Relaxed surfaces of WCs2RbCuS4Te (P21/m)

Miller indices refer to the conventional cell with roughly a = 10.0 Å, b = 7.0 Å, c = 10.5 Å, beta = 108.5°. A slab's termination, or an adsorbate's site, needn't be the most stable one. Unless it was free, the lattice is the bulk crystal's, which may come from another functional.

A (100) slab (8 Cs, 4 Cu, 4 Rb, 16 S, 4 Te and 4 W atoms), relaxed in PBEsol:
40
Lattice="6.9922 0 0 0 10.6405 0 0 0 32.8962" pbc="T T F"
S 3.521 1.358 8.227
S 6.967 1.358 8.227
Cs 5.244 8.997 8.694
W 1.748 0.593 9.246
Cs 1.748 4.463 9.196
S 1.748 9.029 9.224
Te 5.244 5.579 10.386
Rb 5.244 2.015 11.061
S 1.748 1.371 11.312
Cu 3.525 5.563 12.096
Cu 6.964 5.563 12.096
S 5.244 9.462 12.251
Rb 1.748 8.871 12.522
Te 1.748 5.512 13.751
S 5.244 1.786 14.334
W 5.244 10.228 14.304
Cs 1.748 1.953 14.913
Cs 5.244 6.232 15.216
S 0.021 9.498 15.368
S 3.475 9.498 15.368
S 3.518 4.127 17.528
S 6.971 4.127 17.528
Cs 1.748 7.393 17.68
Cs 5.244 1.032 17.983
S 1.748 1.199 18.562
W 1.748 3.397 18.592
Te 5.244 8.113 19.145
Rb 5.244 4.754 20.374
S 1.748 4.163 20.646
Cu 0.029 8.062 20.8
Cu 3.468 8.062 20.8
S 5.244 1.614 21.584
Rb 1.748 0.97 21.835
Te 1.748 8.046 22.51
W 5.244 2.392 23.65
S 5.244 4.596 23.672
Cs 5.244 9.162 23.7
Cs 1.748 4.628 24.202
S 0.025 1.627 24.669
S 3.471 1.627 24.669

A (001) slab (8 Cs, 4 Cu, 4 Rb, 16 S, 4 Te and 4 W atoms), relaxed in PBEsol with the first 18 atoms held:
40
Lattice="6.9922 0 0 0 9.741 0 0 0 34.3375" pbc="T T F"
S 5.244 2.916 12.917
Cs 1.748 3.534 12.899
Cs 5.244 6.207 14.595
S 1.748 6.825 14.576
W 5.244 2.265 15.018
S 5.244 0.077 15.169
Rb 1.748 0.152 15.749
S 0.024 3.073 16.019
S 3.472 3.073 16.019
Te 5.244 6.501 18.319
Cs 1.748 4.905 18.597
Cu 0 8.111 18.811
Cu 3.496 8.111 18.811
Cs 5.244 1.576 19.025
Te 1.748 9.72 19.303
S 3.52 3.407 21.603
S 6.968 3.407 21.603
Rb 5.244 6.329 21.873
Te 5.244 9.641 8.117
Cs 1.748 8.191 8.566
Cu 3.503 1.493 8.681
Cu 6.985 1.493 8.681
Te 1.748 3.104 9.139
Cs 5.244 4.451 9.375
S 3.523 6.678 11.479
S 6.966 6.678 11.479
Rb 5.244 9.597 11.691
S 1.748 9.667 12.325
W 1.748 7.481 12.48
S 1.748 6.415 22.401
W 1.748 4.232 22.595
Cs 1.748 0.287 23.009
S 5.244 9.368 22.99
Cs 5.244 2.867 24.708
S 1.748 3.628 24.712
W 5.244 8.71 25.097
S 5.244 6.504 25.233
Rb 1.748 6.734 25.823
S 0.023 9.55 26.055
S 3.473 9.55 26.055

A (22-1) slab (16 Cs, 8 Cu, 8 Rb, 32 S, 8 Te and 8 W atoms), relaxed in PBEsol with the first 40 atoms held:
80
Lattice="11.9908 0 0 2.6164 20.3443 0 0 0 30.8809" pbc="T T F"
W 12.202 11.167 12.828
S 5.954 10.71 12.968
Cs 10.139 0.523 13.329
Te 10.378 4.247 13.502
Cs 11.642 15.12 13.599
S 6.56 1.905 13.846
Rb 10.238 7.776 13.93
S 1.901 12.074 13.885
S 5.612 18.53 13.94
Cu 0.714 4.693 14.026
Cu 8.018 14.865 14.026
Rb 3.182 1.609 14.123
S 10.424 11.2 14.113
S 6.86 7.48 14.207
S 14.135 17.656 14.168
Cs 4.394 14.61 14.454
Te 3.041 5.139 14.551
Cs 3.28 8.863 14.724
S 10.082 19.02 15.085
W 3.834 18.563 15.224
W 6.937 0.733 15.656
S 0.689 0.276 15.796
Cs 7.491 10.433 16.157
Te 7.73 14.157 16.33
Cs 6.377 4.685 16.427
S 8.627 1.639 16.713
S 3.912 11.815 16.674
S 12.338 8.096 16.768
Rb 7.589 17.686 16.758
S 5.159 0.765 16.941
Cu 2.753 4.431 16.854
Cu 10.057 14.603 16.854
S 8.87 7.222 16.996
Rb 12.524 11.519 16.951
S 4.211 17.39 17.035
Cs 11.12 4.176 17.282
Te 12.384 15.049 17.379
Cs 12.623 18.773 17.552
S 4.817 8.586 17.913
W 10.56 8.129 18.052
S 1.904 0.511 8.723
S 0.482 3.719 9.723
W 1.85 2.041 10.254
Cs 3.416 11.278 10.616
S 3.861 2.762 10.766
Te 3.795 14.852 10.892
Rb 3.876 18.278 10.938
S 11.838 12.365 11.046
Cs 2.117 6.19 11.084
S 5.033 7.825 11.095
S 8.459 8.783 11.281
Cu 6.094 15.299 11.434
Rb 8.534 12.169 11.456
Cu 11.965 3.182 11.838
Te 8.456 15.735 11.809
Cs 6.702 4.777 11.892
Cs 8.249 19.39 11.932
S 0.961 1.142 12.09
S 12.767 9.115 12.251
W 6.585 8.693 12.382
W 4.187 10.602 18.498
S 9.995 10.18 18.63
S 9.81 18.154 18.791
Cs 5.138 20.25 18.949
Cs 4.069 14.519 18.988
Cu 10.797 16.114 19.043
Te 2.315 3.561 19.072
Cu 4.677 3.996 19.447
Rb 2.238 7.127 19.425
S 2.312 10.512 19.6
S 10.924 6.93 19.835
S 5.739 11.471 19.786
Cs 8.654 13.105 19.797
Rb 6.895 1.018 19.943
Te 6.976 4.444 19.989
S 6.91 16.533 20.114
Cs 7.355 8.018 20.265
W 8.921 17.254 20.627
S 10.289 15.577 21.158
S 8.867 18.784 22.158

A (22-1) slab (24 Cs, 12 Cu, 12 Rb, 48 S, 12 Te and 12 W atoms), relaxed in PBEsol with the first 40 atoms held:
120
Lattice="11.9908 0 0 2.6164 20.3443 0 0 0 36.537" pbc="T T F"
W 6.937 0.733 15.656
S 0.689 0.276 15.796
Cs 7.491 10.433 16.157
Te 7.73 14.157 16.33
Cs 6.377 4.685 16.427
S 8.627 1.639 16.713
S 3.912 11.815 16.674
S 12.338 8.096 16.768
Rb 7.589 17.686 16.758
S 5.159 0.765 16.941
Cu 2.753 4.431 16.854
Cu 10.057 14.603 16.854
S 8.87 7.222 16.996
Rb 12.524 11.519 16.951
S 4.211 17.39 17.035
Cs 11.12 4.176 17.282
Te 12.384 15.049 17.379
Cs 12.623 18.773 17.552
S 4.817 8.586 17.913
W 10.56 8.129 18.052
W 4.289 10.643 18.485
S 10.031 10.186 18.624
Cs 2.226 -0.001 18.985
Te 2.465 3.723 19.158
Cs 3.729 14.595 19.255
S 10.638 1.381 19.502
S 5.979 11.549 19.541
Rb 2.325 7.252 19.586
S 9.689 18.006 19.596
Cu 4.792 4.168 19.683
Cu 12.095 14.341 19.683
Rb 7.259 1.085 19.779
S 2.511 10.675 19.769
S 6.222 17.132 19.824
S 10.937 6.956 19.863
Cs 8.472 14.086 20.11
Te 7.119 4.614 20.207
Cs 7.358 8.338 20.38
S 14.16 18.496 20.741
W 7.911 18.038 20.881
S 2.687 0.061 9.074
S 0.975 3.298 9.465
W 2.273 1.745 10.388
Cs 3.462 11.278 10.618
Cs 2.149 6.043 10.982
S 5.017 7.996 10.994
S 4.139 2.658 11.1
S 11.8 12.259 11.067
Te 4.819 14.572 11.102
Rb 4.124 17.994 11.109
S 8.452 8.996 11.258
Cu 12.144 2.895 11.503
Cs 6.813 4.854 11.748
Rb 8.453 12.513 11.692
Cs 8.136 19.724 11.663
Cu 6.866 15.504 11.946
S 1.141 0.991 12.16
S 12.792 9 12.22
Te 9.154 16.274 12.195
W 6.565 8.829 12.321
Te 10.459 4.144 12.843
W 12.211 11.036 12.823
S 5.929 10.816 13.015
Cs 10.097 0.497 13.543
Cs 12.194 14.947 13.56
S 6.575 1.93 13.835
Cu 0.678 4.485 13.78
Rb 10.258 7.668 13.888
S 1.927 11.935 13.883
S 2.312 17.706 13.991
S 6.829 7.5 14.067
S 5.767 18.613 14.063
S 10.467 11.031 14.154
Cu 8.298 15.232 14.214
Rb 3.291 1.729 14.379
Te 2.873 5.194 14.563
Cs 3.361 8.888 14.717
Cs 4.428 14.565 14.674
S 10.056 19.034 15.062
W 3.907 18.587 15.218
W 10.942 0.185 21.319
S 7.409 20.082 21.475
Cs 11.488 9.883 21.82
Cs 10.42 4.206 21.863
Te 11.975 13.577 21.974
Rb 11.557 17.042 22.158
Cu 6.55 3.539 22.323
S 4.382 7.74 22.383
S 9.081 0.158 22.474
S 0.546 1.065 22.546
S 8.02 11.271 22.47
Rb 4.591 11.103 22.649
S 0.931 6.836 22.654
S 8.274 16.841 22.702
Cu 2.18 14.287 22.757
Cs 2.655 3.824 22.977
Cs 4.752 18.275 22.994
S 8.92 7.956 23.522
W 2.637 7.735 23.714
Te 4.389 14.627 23.694
W 8.283 9.942 24.216
Te 5.694 2.497 24.342
S 2.057 9.771 24.317
S 13.708 17.781 24.377
Cu 7.983 3.267 24.591
Rb 6.396 6.258 24.845
Cs 8.036 13.917 24.789
Cs 9.329 19.391 24.874
Cu 2.705 15.876 25.034
S 6.397 9.775 25.279
Rb 10.725 0.777 25.428
Te 10.029 4.199 25.435
S 10.71 16.113 25.437
S 3.049 6.512 25.47
S 9.831 10.775 25.543
Cs 12.699 12.728 25.555
Cs 11.387 7.493 25.919
W 12.576 17.027 26.149
S 13.873 15.473 27.072
S 12.162 18.711 27.463

A (10-4) slab (16 Cs, 8 Cu, 8 Rb, 32 S, 8 Te and 8 W atoms), relaxed in PBEsol with the first 36 atoms held:
80
Lattice="6.9922 0 0 0 37.1128 0 0 0 29.5682" pbc="T T F"
Te 1.748 16.502 12.699
Cu 0 18.184 12.734
Cu 3.496 18.184 12.734
Te 5.244 19.867 12.768
W 1.748 2.154 13.339
Cs 5.244 15.041 13.403
Rb 1.748 26.676 13.507
Cs 5.244 30.538 13.612
S 1.748 29.949 13.798
S 0.024 23.793 14.045
S 3.472 23.793 14.045
S 5.244 26.907 14.044
S 1.748 0.09 14.081
S 3.52 3.205 14.081
S 6.968 3.205 14.081
S 5.244 34.162 14.328
Cs 1.748 33.572 14.514
Rb 5.244 0.321 14.619
Cs 1.748 11.956 14.723
W 5.244 24.843 14.787
Te 1.748 7.13 15.358
Cu 0 8.813 15.392
Cu 3.496 8.813 15.392
Te 5.244 10.496 15.427
W 1.748 29.896 15.997
Cs 5.244 5.67 16.061
Rb 1.748 17.305 16.165
Cs 5.244 21.166 16.27
S 1.748 20.577 16.457
S 0.024 14.421 16.704
S 3.472 14.421 16.704
S 5.244 17.536 16.703
S 1.748 27.832 16.74
S 3.52 30.946 16.739
S 6.968 30.946 16.739
S 5.244 24.79 16.986
Rb 1.748 8.297 8.267
S 1.748 11.599 8.43
Cs 5.244 12.277 8.489
S 0.021 5.523 8.789
S 3.475 5.523 8.789
S 5.244 8.687 8.779
W 5.244 6.591 9.489
W 1.748 11.569 10.64
Cs 5.244 2.953 10.924
Rb 1.748 35.986 10.912
S 1.748 2.182 11.137
S 1.748 9.505 11.385
S 3.522 12.585 11.415
S 6.967 12.585 11.415
S 0.025 33.175 11.423
S 3.471 33.175 11.423
S 5.244 36.326 11.408
S 5.244 6.502 11.693
Cs 1.748 5.905 11.871
Rb 5.244 9.728 12.021
W 5.244 34.237 12.118
Cs 1.748 21.135 12.488
Cs 1.748 2.589 17.236
Cs 1.748 24.192 17.179
Rb 5.244 28.09 17.374
W 5.244 15.464 17.456
Cs 5.244 33.716 18.035
Te 1.748 35.098 18.043
Cu 3.504 36.777 18.023
Cu 6.985 36.777 18.023
Te 5.244 1.359 18.072
W 1.748 20.502 18.658
S 1.748 18.411 19.364
S 3.527 21.558 19.368
S 6.961 21.558 19.368
Cs 1.748 14.691 19.615
S 5.244 15.451 19.667
Rb 5.244 18.732 19.812
Cs 1.748 30.655 19.947
Te 1.748 26.012 20.498
Cu 3.514 27.67 20.594
Cu 6.974 27.67 20.594
Cs 5.244 24.492 20.656
Te 5.244 29.365 20.743

A (10-2) slab (8 Cs, 4 Cu, 4 Rb, 16 S, 4 Te and 4 W atoms), relaxed in PBEsol with the first 10 atoms held:
40
Lattice="6.9922 0 0 0 19.1243 0 0 0 26.7208" pbc="T T F"
S 1.748 3.418 11.947
Cs 5.244 9.328 12.297
Rb 5.244 3.789 12.399
S 5.244 0.565 13.029
Cs 5.244 16.009 13.349
Cs 1.748 0.051 13.372
S 1.748 15.495 13.692
Rb 1.748 12.271 14.322
Cs 1.748 6.731 14.424
S 5.244 12.642 14.774
Cs 5.244 5.311 8.348
S 1.748 4.57 8.493
Rb 1.748 1.408 9.28
S 5.244 1.864 9.634
Cs 1.748 14.89 9.944
Te 5.244 13.628 10.448
S 0.027 17.964 10.49
S 3.469 17.964 10.49
W 1.748 5.173 10.624
W 5.244 0.048 10.887
Cu 0.008 12.03 10.937
Cu 3.488 12.03 10.937
S 3.517 6.375 11.067
S 6.971 6.375 11.067
Te 1.748 10.378 11.27
Te 5.244 5.682 15.451
S 0.021 9.685 15.653
S 3.475 9.685 15.653
Cu 3.505 4.03 15.784
Cu 6.984 4.03 15.784
W 1.748 16.012 15.834
W 5.244 10.886 16.097
S 3.523 17.221 16.231
S 6.965 17.221 16.231
Te 1.748 2.432 16.273
Cs 5.244 1.169 16.777
S 1.748 14.196 17.087
Rb 5.244 14.652 17.441
S 5.244 11.489 18.228
Cs 1.748 10.749 18.373

A (201) slab (12 Cs, 6 Cu, 6 Rb, 24 S, 6 Te and 6 W atoms), relaxed in PBEsol:
60
Lattice="6.9922 0 0 0 25.9769 0 0 0 29.2448" pbc="T T F"
Cs 1.748 3.175 8.848
S 3.518 25.914 9.028
S 6.97 25.914 9.028
Te 5.244 4.705 9.553
S 5.244 8.86 9.717
Rb 1.748 8.358 10.256
W 1.748 25.558 10.256
S 5.244 12.416 10.387
Cs 5.244 23.291 10.493
S 1.748 23.489 11.017
Cs 1.748 12.872 11.121
Cu 3.546 5.236 11.193
Cu 6.942 5.236 11.193
W 5.244 10.4 11.257
Rb 5.244 1.586 11.411
S 1.748 1.041 11.913
Cs 1.748 19.049 12.262
S 0.035 10.164 12.529
S 3.461 10.164 12.529
Te 1.748 5.815 12.724
S 3.516 15.862 12.673
S 6.973 15.862 12.673
Te 5.244 20.476 13.03
S 5.244 24.968 13.686
Cs 5.244 7.113 13.757
W 1.748 15.566 13.931
Cs 5.244 13.098 14.145
Rb 1.748 24.527 14.15
S 5.244 2.531 14.55
Cu 0 21.007 14.622
Cu 3.496 21.007 14.622
S 1.748 13.506 14.695
Cs 1.748 2.939 15.099
Rb 5.244 17.488 15.095
W 5.244 0.471 15.314
Cs 1.748 8.925 15.488
S 1.748 17.046 15.559
Te 1.748 21.539 16.215
Te 5.244 10.222 16.52
S 0.019 0.175 16.571
S 3.477 0.175 16.571
S 3.531 5.874 16.716
S 6.958 5.874 16.716
Cs 5.244 22.965 16.982
S 5.244 14.997 17.332
Rb 1.748 14.451 17.834
W 1.748 5.637 17.988
Cs 5.244 3.166 18.123
Cu 0.05 10.802 18.052
Cu 3.446 10.802 18.052
S 5.244 18.525 18.228
Cs 1.748 18.723 18.751
S 1.748 3.622 18.858
Rb 5.244 7.679 18.989
W 5.244 16.456 18.989
S 1.748 7.177 19.528
Te 1.748 11.333 19.692
S 0.022 16.101 20.216
S 3.474 16.101 20.216
Cs 5.244 12.863 20.397

A (201) slab (20 Cs, 10 Cu, 10 Rb, 40 S, 10 Te and 10 W atoms), relaxed in PBEsol:
100
Lattice="6.9922 0 0 0 25.9769 0 0 0 36.8411" pbc="T T F"
Cs 1.748 3.14 8.76
S 3.519 25.841 8.946
S 6.969 25.841 8.946
Te 5.244 4.702 9.436
S 5.244 8.932 9.815
W 1.748 25.507 10.177
Rb 1.748 8.5 10.262
S 5.244 12.505 10.397
Cs 5.244 23.242 10.488
S 1.748 23.449 10.973
Cu 3.534 5.269 11.052
Cu 6.954 5.269 11.052
Cs 1.748 13.008 11.155
Rb 5.244 1.574 11.297
W 5.244 10.513 11.316
S 1.748 1.019 11.808
Cs 1.748 19.277 12.544
Te 1.748 5.868 12.59
S 0.04 10.302 12.585
S 3.456 10.302 12.585
S 3.515 15.976 12.742
S 6.973 15.976 12.742
Te 5.244 20.654 13.297
Cs 5.244 7.166 13.572
S 5.244 25.004 13.597
W 1.748 15.661 13.993
Rb 1.748 24.533 14.094
Cs 5.244 13.2 14.208
S 5.244 2.556 14.422
S 1.748 13.59 14.733
Cs 1.748 2.954 14.901
Cu 3.523 21.261 14.896
Cu 6.966 21.261 14.896
W 5.244 0.506 15.213
Rb 5.244 17.555 15.194
S 1.748 17.117 15.642
Cs 1.748 9.293 15.652
S 0.021 0.232 16.477
S 3.475 0.232 16.477
S 3.515 6.046 16.51
S 6.973 6.046 16.51
Te 1.748 21.815 16.456
Te 5.244 10.504 16.83
S 5.244 14.96 17.419
Cs 5.244 23.104 17.488
W 1.748 5.738 17.765
Rb 1.748 14.504 17.895
Cs 5.244 3.269 18.029
S 5.244 18.468 18.331
Cu 0 11.068 18.421
Cu 3.496 11.068 18.421
S 1.748 3.668 18.511
Cs 1.748 18.866 18.812
Rb 5.244 7.631 18.946
W 5.244 16.397 19.076
S 1.748 7.175 19.422
Cs 1.748 25.008 19.353
Te 1.748 11.631 20.011
S 0.019 16.089 20.331
S 3.477 16.089 20.331
Te 5.244 0.321 20.385
S 3.517 21.903 20.364
S 6.971 21.903 20.364
S 5.244 5.018 21.199
Cs 5.244 12.842 21.189
Rb 1.748 4.58 21.647
W 1.748 21.629 21.628
Cu 0.027 0.874 21.945
Cu 3.469 0.874 21.945
Cs 5.244 19.181 21.94
S 5.244 8.546 22.108
S 1.748 19.579 22.419
Cs 1.748 8.936 22.633
Rb 5.244 23.579 22.747
W 5.244 6.474 22.848
S 1.748 23.108 23.245
Cs 1.748 14.969 23.269
Te 1.748 1.482 23.544
S 0.019 6.159 24.1
S 3.477 6.159 24.1
Cs 5.244 2.858 24.297
S 3.536 11.833 24.256
S 6.952 11.833 24.256
Te 5.244 16.268 24.251
S 5.244 21.117 25.033
W 1.748 11.622 25.525
Rb 1.748 20.562 25.544
Cs 5.244 9.128 25.686
Cu 0.038 16.866 25.789
Cu 3.458 16.866 25.789
S 5.244 24.663 25.868
S 1.748 9.63 26.444
Cs 1.748 24.87 26.353
Rb 5.244 13.635 26.579
W 5.244 22.605 26.664
S 1.748 13.203 27.026
Te 1.748 17.433 27.405
S 0.023 22.271 27.895
S 3.473 22.271 27.895
Cs 5.244 18.995 28.081

A (101) slab (8 Cs, 4 Cu, 4 Rb, 16 S, 4 Te and 4 W atoms), relaxed in PBEsol:
40
Lattice="6.9922 0 0 0 16.481 0 0 0 26.6451" pbc="T T F"
S 5.244 11.57 8.214
S 5.244 7.954 8.427
Cs 1.748 2.22 8.797
Cs 1.748 12.231 8.844
Rb 1.748 7.623 9.034
Te 5.244 3.825 9.152
W 5.244 9.825 9.545
S 3.514 15.506 9.678
S 6.974 15.506 9.678
Cu 3.544 4.732 10.617
Cu 6.944 4.732 10.617
S 0.034 9.904 10.837
S 3.462 9.904 10.837
W 1.748 15.498 10.969
Rb 5.244 1.17 11.636
Cs 5.244 13.129 11.719
Te 1.748 5.651 11.976
S 1.748 0.822 12.231
S 1.748 13.66 12.176
Cs 5.244 7.161 12.661
Cs 1.748 9.32 13.984
S 5.244 15.659 14.414
S 5.244 2.821 14.469
Te 5.244 10.83 14.669
Cs 1.748 3.352 14.927
Rb 1.748 15.311 15.009
W 5.244 0.983 15.676
S 3.53 6.577 15.808
S 6.958 6.577 15.808
Cu 0.048 11.749 16.028
Cu 3.448 11.749 16.028
S 0.018 0.975 16.967
S 3.478 0.975 16.967
W 1.748 6.656 17.1
Te 1.748 12.656 17.493
Rb 5.244 8.858 17.611
Cs 5.244 4.25 17.801
Cs 5.244 14.261 17.848
S 1.748 8.527 18.218
S 1.748 4.911 18.431

A (10-3) slab (12 Cs, 6 Cu, 6 Rb, 24 S, 6 Te and 6 W atoms), relaxed in PBEsol with the first 32 atoms held:
60
Lattice="6.9922 0 0 0 27.8686 0 0 0 28.2709" pbc="T T F"
Te 5.244 11.719 11.908
Cu 0 10.041 12.034
Cu 3.496 10.041 12.034
Rb 1.748 18.568 11.994
S 1.748 21.853 11.972
Rb 5.244 1.514 12.075
S 5.244 26.097 12.097
Te 1.748 8.363 12.161
Cs 1.748 25.529 12.339
S 5.244 18.849 12.507
S 0.024 15.749 12.805
S 3.472 15.749 12.805
Cs 5.244 6.976 13
W 5.244 16.865 13.443
W 1.748 22.01 14.166
Cs 1.748 4.031 14.609
S 3.52 23.127 14.804
S 6.968 23.127 14.804
S 1.748 20.027 15.102
Cs 5.244 13.347 15.271
Te 5.244 2.644 15.448
Rb 1.748 9.493 15.534
S 1.748 12.778 15.512
Cu 0 0.966 15.575
Cu 3.496 0.966 15.575
S 5.244 17.022 15.637
Rb 5.244 20.307 15.615
Te 1.748 27.156 15.701
Cs 1.748 16.454 15.879
S 5.244 9.774 16.048
S 0.024 6.674 16.345
S 3.472 6.674 16.345
S 1.748 3.03 8.359
Cs 5.244 3.731 8.353
Rb 1.748 27.594 8.523
S 5.244 0.144 8.989
S 0.021 24.869 9.289
S 3.475 24.869 9.289
W 5.244 25.992 9.89
W 1.748 3.214 10.563
S 3.52 4.303 11.236
S 6.969 4.303 11.236
S 1.748 1.229 11.499
Cs 1.748 12.962 11.523
Cs 5.244 22.53 11.723
Cs 5.244 25.883 16.04
W 5.244 7.784 16.995
W 1.748 12.918 17.711
Cs 1.748 23.254 17.98
S 3.526 14.038 18.315
S 6.962 14.038 18.315
S 1.748 10.903 18.615
Te 5.244 21.983 18.821
Cu 3.504 20.29 18.877
Cu 6.984 20.29 18.877
Rb 5.244 11.269 19.028
Te 1.748 18.62 18.989
Cs 1.748 7.239 19.22
S 5.244 7.985 19.196
Cs 5.244 17.142 19.293

A (10-3) slab (20 Cs, 10 Cu, 10 Rb, 40 S, 10 Te and 10 W atoms), relaxed in PBEsol with the first 32 atoms held:
100
Lattice="6.9922 0 0 0 27.8686 0 0 0 35.3516" pbc="T T F"
Te 5.244 2.644 15.448
Rb 1.748 9.493 15.534
S 1.748 12.778 15.512
Cu 0 0.966 15.575
Cu 3.496 0.966 15.575
S 5.244 17.022 15.637
Rb 5.244 20.307 15.615
Te 1.748 27.156 15.701
Cs 1.748 16.454 15.879
S 5.244 9.774 16.048
S 0.024 6.674 16.345
S 3.472 6.674 16.345
Cs 5.244 25.77 16.541
W 5.244 7.79 16.984
W 1.748 12.936 17.706
Cs 1.748 22.824 18.149
S 3.52 14.052 18.345
S 6.968 14.052 18.345
S 1.748 10.952 18.642
Cs 5.244 4.272 18.811
Te 5.244 21.438 18.989
Rb 1.748 0.418 19.075
S 1.748 3.703 19.053
Cu 0 19.76 19.115
Cu 3.496 19.76 19.115
S 5.244 7.948 19.178
Rb 5.244 11.233 19.155
Te 1.748 18.081 19.241
Cs 1.748 7.379 19.419
S 5.244 0.699 19.588
S 0.024 25.468 19.886
S 3.472 25.468 19.886
S 1.748 2.99 8.331
Cs 5.244 3.714 8.33
Rb 1.748 27.564 8.474
S 5.244 0.149 8.972
S 0.021 24.874 9.298
S 3.475 24.874 9.298
W 5.244 26.006 9.889
W 1.748 3.162 10.534
S 3.512 4.261 11.208
S 6.976 4.261 11.208
S 1.748 1.177 11.471
Cs 5.244 22.511 11.656
Cs 1.748 12.764 11.8
S 1.748 21.765 11.918
Te 5.244 11.37 12.01
Rb 5.244 1.508 12.104
Rb 1.748 18.495 12.056
S 5.244 26.137 12.092
Te 1.748 8.017 12.242
Cu 0.009 9.707 12.188
Cu 3.487 9.707 12.188
Cs 1.748 25.546 12.33
S 5.244 18.9 12.537
S 0.029 15.771 12.833
S 3.467 15.771 12.833
Cs 5.244 6.807 13.09
W 5.244 16.888 13.441
W 1.748 21.969 14.111
Cs 1.748 4.128 14.542
S 3.519 23.098 14.729
S 6.969 23.098 14.729
S 1.748 20.007 15.09
Cs 5.244 13.3 15.263
Cs 5.244 16.619 20.102
W 5.244 26.588 20.525
W 1.748 3.835 21.241
Cs 1.748 13.701 21.677
S 3.525 4.944 21.882
S 6.963 4.944 21.882
S 1.748 1.845 22.154
Cs 5.244 23.081 22.354
Te 5.244 12.437 22.546
Cu 0.005 10.761 22.647
Cu 3.491 10.761 22.647
Rb 1.748 19.242 22.58
S 1.748 22.494 22.661
S 5.244 26.748 22.726
Rb 5.244 2.202 22.787
Te 1.748 9.081 22.859
Cs 5.244 7.759 22.993
Cs 1.748 26.202 22.98
S 5.244 19.539 23.197
S 0.022 16.457 23.419
S 3.474 16.457 23.419
W 5.244 17.54 24.105
W 1.748 22.618 24.856
Cs 1.748 5.012 25.062
S 3.527 23.733 25.462
S 6.961 23.733 25.462
S 1.748 20.593 25.741
Te 5.244 3.784 26.033
Te 1.748 0.421 26.138
Cu 3.507 2.09 26.059
Cu 6.982 2.09 26.059
Rb 5.244 20.986 26.198
Cs 1.748 16.949 26.316
S 5.244 17.69 26.31
Cs 5.244 26.838 26.43

A (102) slab (12 Cs, 6 Cu, 6 Rb, 24 S, 6 Te and 6 W atoms), relaxed in PBEsol with the first 25 atoms held:
60
Lattice="6.9922 0 0 0 24.8958 0 0 0 29.3405" pbc="T T F"
Cs 1.748 3.573 12.387
S 3.52 7.015 12.361
S 6.968 7.015 12.361
Te 1.748 13.718 12.829
S 5.244 24.387 13.055
Cs 5.244 15.29 13.224
W 1.748 7.346 13.604
Rb 1.748 24.22 13.616
W 5.244 1.552 13.808
Rb 5.244 9.574 13.796
Cs 1.748 18.505 14.187
S 1.748 9.407 14.356
Te 5.244 20.076 14.583
Cs 5.244 5.325 15.024
S 0.024 1.883 15.05
S 3.472 1.883 15.05
S 1.748 5.897 15.259
Cu 0 21.346 15.687
Cu 3.496 21.346 15.687
S 5.244 11.9 16.116
S 3.52 15.914 16.325
S 6.968 15.914 16.325
Cs 1.748 12.472 16.351
Te 1.748 22.616 16.792
S 5.244 8.39 17.018
S 5.244 18.776 8.059
Cs 1.748 19.669 8.492
S 3.518 22.993 8.481
S 6.971 22.993 8.481
S 5.244 15.361 9.273
Rb 1.748 15.273 9.696
W 1.748 23.371 9.698
Rb 5.244 0.567 9.845
W 5.244 17.474 9.824
S 1.748 0.547 10.471
Te 5.244 11.268 10.537
Cs 1.748 9.712 10.562
S 0.04 17.898 11.036
S 3.456 17.898 11.036
Cs 5.244 21.232 11.021
S 1.748 21.91 11.352
Cu 3.548 12.532 11.708
Cu 6.941 12.532 11.708
S 5.244 2.98 12.13
Cs 5.244 24.199 16.972
Rb 1.748 8.218 17.579
W 1.748 16.322 17.557
Rb 5.244 18.513 17.703
W 5.244 10.454 17.777
Cs 1.748 2.169 18.077
S 1.748 18.43 18.134
Te 5.244 3.428 18.37
Cs 5.244 14.168 18.887
S 0.021 10.782 19.016
S 3.475 10.782 19.016
S 1.748 14.995 19.304
Cu 3.516 4.814 19.362
Cu 6.973 4.814 19.362
Te 1.748 6.065 20.452
Cs 5.244 7.655 20.616

A (301) slab (16 Cs, 8 Cu, 8 Rb, 32 S, 8 Te and 8 W atoms), relaxed in PBEsol with the first 40 atoms held:
80
Lattice="6.9922 0 0 0 36.1167 0 0 0 30.2017" pbc="T T F"
W 1.748 25.678 12.508
Te 1.748 5.598 12.623
Cs 5.244 23.209 12.586
S 1.748 23.559 13.096
S 5.244 34.961 13.203
S 0.024 10.033 13.451
S 3.472 10.033 13.451
Rb 1.748 34.514 13.58
Cs 1.748 19.138 13.654
Cu 0 30.975 13.735
Cu 3.496 30.975 13.735
Cs 5.244 6.695 13.816
Rb 5.244 27.436 13.89
S 3.52 15.799 14.019
S 6.968 15.799 14.019
S 1.748 26.988 14.267
S 5.244 2.274 14.374
Te 5.244 20.235 14.847
Cs 1.748 2.624 14.884
W 5.244 0.155 14.962
W 1.748 15.394 15.239
Cs 5.244 12.926 15.318
Te 1.748 31.431 15.355
S 1.748 13.275 15.827
S 5.244 24.678 15.935
S 0.024 35.866 16.183
S 3.472 35.866 16.183
Rb 1.748 24.23 16.311
Cs 1.748 8.854 16.385
Cu 0 20.691 16.467
Cu 3.496 20.691 16.467
Cs 5.244 32.528 16.548
Rb 5.244 17.152 16.622
S 3.52 5.516 16.751
S 6.968 5.516 16.751
S 1.748 16.704 16.999
S 5.244 28.107 17.106
Te 5.244 9.951 17.578
Cs 1.748 28.456 17.616
W 5.244 25.987 17.694
S 3.52 0.194 8.605
S 6.968 0.194 8.605
Cs 1.748 3.407 8.556
Te 5.244 4.864 9.347
W 1.748 35.854 9.796
Cs 5.244 33.591 9.856
S 1.748 33.726 10.38
S 5.244 8.979 10.539
Rb 1.748 8.605 10.86
Cu 3.542 5.243 11.023
Cu 6.946 5.243 11.023
Rb 5.244 1.673 11.127
Cs 1.748 29.28 11.141
S 3.528 26.107 11.316
S 6.96 26.107 11.316
S 5.244 12.476 11.508
S 1.748 1.053 11.567
Te 5.244 30.558 12.112
W 5.244 10.393 12.203
Cs 1.748 12.875 12.287
Cs 5.244 2.674 17.914
W 1.748 5.156 17.999
Te 1.748 21.108 18.09
S 5.244 14.496 18.634
S 1.748 3.073 18.694
S 0.032 25.559 18.886
S 3.464 25.559 18.886
Rb 1.748 13.876 19.075
Cs 5.244 22.386 19.06
Cu 0.046 10.306 19.179
Cu 3.45 10.306 19.179
Rb 5.244 6.944 19.342
S 1.748 6.57 19.663
S 5.244 17.939 19.822
Cs 1.748 18.075 20.346
W 5.244 15.811 20.405
Te 1.748 10.685 20.855
Cs 5.244 12.142 21.646
S 0.024 15.355 21.597
S 3.472 15.355 21.597
